Relaxed structures: Imma BaAg2(011) on P42/mnm MnF2(101)

2 cells of BaAg2(011) on 2 of MnF2(101), with [100] along [010]; the film is strained by +1.2% and −2.3% in the plane and +0.9% along its normal. The learned potential PET-MAD placed the film on the substrate, for up to three pairs of terminations. DFT then relaxed up to 6 Å on each side of the interface, with the rest of the substrate held and the rest of the film rigid, and the same atoms of each slab alone.

The interface (16 Ag, 8 Ba, 56 F and 28 Mn atoms), relaxed in r2SCAN+rVV10:
108
Lattice="4.8354 0 0 0 11.6967 0 0 0 43.2" pbc="T T F"
F 0.948 1.115 6.886
F 1.47 4.039 6.886
F 0.948 6.963 6.886
F 1.47 9.887 6.886
Mn 2.418 2.33 7.713
Mn 0 5.254 7.713
Mn 2.418 8.178 7.713
Mn 0 11.103 7.713
F 3.366 0.621 8.539
F 3.887 3.545 8.539
F 3.366 6.469 8.539
F 3.887 9.393 8.539
F 1.47 2.189 9.606
F 0.948 5.113 9.606
F 1.47 8.037 9.606
F 0.948 10.961 9.606
Mn 2.418 0.48 10.433
Mn 0 3.404 10.433
Mn 2.418 6.328 10.433
Mn 0 9.252 10.433
F 3.887 1.695 11.259
F 3.366 4.619 11.259
F 3.887 7.543 11.259
F 3.366 10.467 11.259
F 1.47 0.338 12.326
F 0.948 3.262 12.326
F 1.47 6.187 12.326
F 0.948 9.111 12.326
Mn 0 1.553 13.153
Mn 2.418 4.478 13.153
Mn 0 7.402 13.153
Mn 2.418 10.326 13.153
F 3.366 2.768 13.979
F 3.887 5.693 13.979
F 3.366 8.617 13.979
F 3.887 11.541 13.979
F 0.948 1.412 15.046
F 1.47 4.336 15.046
F 0.948 7.26 15.046
F 1.47 10.184 15.046
Mn 2.418 2.627 15.873
Mn 0 5.551 15.873
Mn 2.418 8.476 15.873
Mn 0 11.4 15.873
F 3.366 0.918 16.699
F 3.887 3.842 16.699
F 3.366 6.766 16.699
F 3.887 9.691 16.699
F 1.47 2.486 17.766
F 0.948 5.41 17.766
F 1.47 8.334 17.766
F 0.948 11.258 17.766
Mn 2.418 0.777 18.592
Mn 0 3.701 18.592
Mn 2.418 6.625 18.592
Mn 0 9.549 18.592
F 3.887 1.992 19.419
F 3.366 4.916 19.419
F 3.887 7.84 19.419
F 3.366 10.764 19.419
F 1.51 0.647 20.533
F 0.937 3.594 20.494
F 1.486 6.493 20.496
F 0.964 9.452 20.477
Mn 0.043 1.897 21.33
Mn 2.466 4.745 21.285
Mn 0.013 7.785 21.306
Mn 2.413 10.593 21.374
F 3.951 0.116 21.992
F 3.981 5.978 21.975
F 3.329 3.005 22.154
F 3.446 8.987 22.278
F 1.154 7.592 23.096
F 1.601 4.59 23.213
F 0.844 1.77 23.326
F 1.477 10.521 23.362
Mn 0.173 5.868 23.746
Mn 4.705 11.677 23.881
Mn 2.492 2.942 24.181
Mn 2.478 8.682 24.32
F 3.13 1.081 24.628
F 3.975 4.313 24.627
F 3.683 7.054 24.643
F 3.766 10.212 24.917
Ba 2.079 11.469 26.696
Ba 4.051 5.684 26.887
Ag 1.691 8.061 26.995
Ag 4.345 2.135 27.21
Ag 1.886 3.286 27.804
Ag 4.159 9.051 28.023
Ag 1.735 5.856 29.184
Ag 4.301 11.689 29.162
Ag 1.862 1.058 30.201
Ag 4.178 6.924 30.243
Ba 4.264 3.394 30.3
Ba 1.777 9.29 30.319
Ba 4.22 0.113 32.679
Ba 1.802 5.962 32.679
Ag 1.806 2.478 32.782
Ag 4.224 8.326 32.782
Ag 4.225 3.56 33.793
Ag 1.808 9.408 33.793
Ag 1.805 0.238 35.099
Ag 4.222 6.087 35.099
Ag 4.222 1.409 35.714
Ag 1.804 7.257 35.714
Ba 1.805 3.723 36.168
Ba 4.223 9.572 36.168

The strained slab of Imma BaAg2(011) alone (16 Ag and 8 Ba atoms), relaxed in r2SCAN+rVV10:
24
Lattice="4.8354 0 0 0 11.6967 0 0 0 22.4" pbc="T T F"
Ba 4.208 5.611 6.531
Ba 1.787 11.466 6.531
Ag 4.207 2.082 6.978
Ag 1.788 7.928 6.97
Ag 1.789 3.249 7.588
Ag 4.205 9.103 7.575
Ag 1.79 5.772 8.897
Ag 4.21 11.619 8.901
Ag 1.79 0.992 9.934
Ag 4.207 6.836 9.937
Ba 4.206 3.356 10.02
Ba 1.785 9.2 10.01
Ba 4.203 0.07 12.38
Ba 1.785 5.918 12.38
Ag 1.789 2.434 12.483
Ag 4.207 8.283 12.483
Ag 4.208 3.516 13.494
Ag 1.791 9.364 13.494
Ag 1.788 0.195 14.8
Ag 4.205 6.043 14.8
Ag 4.205 1.365 15.415
Ag 1.787 7.214 15.415
Ba 1.788 3.68 15.869
Ba 4.206 9.528 15.869
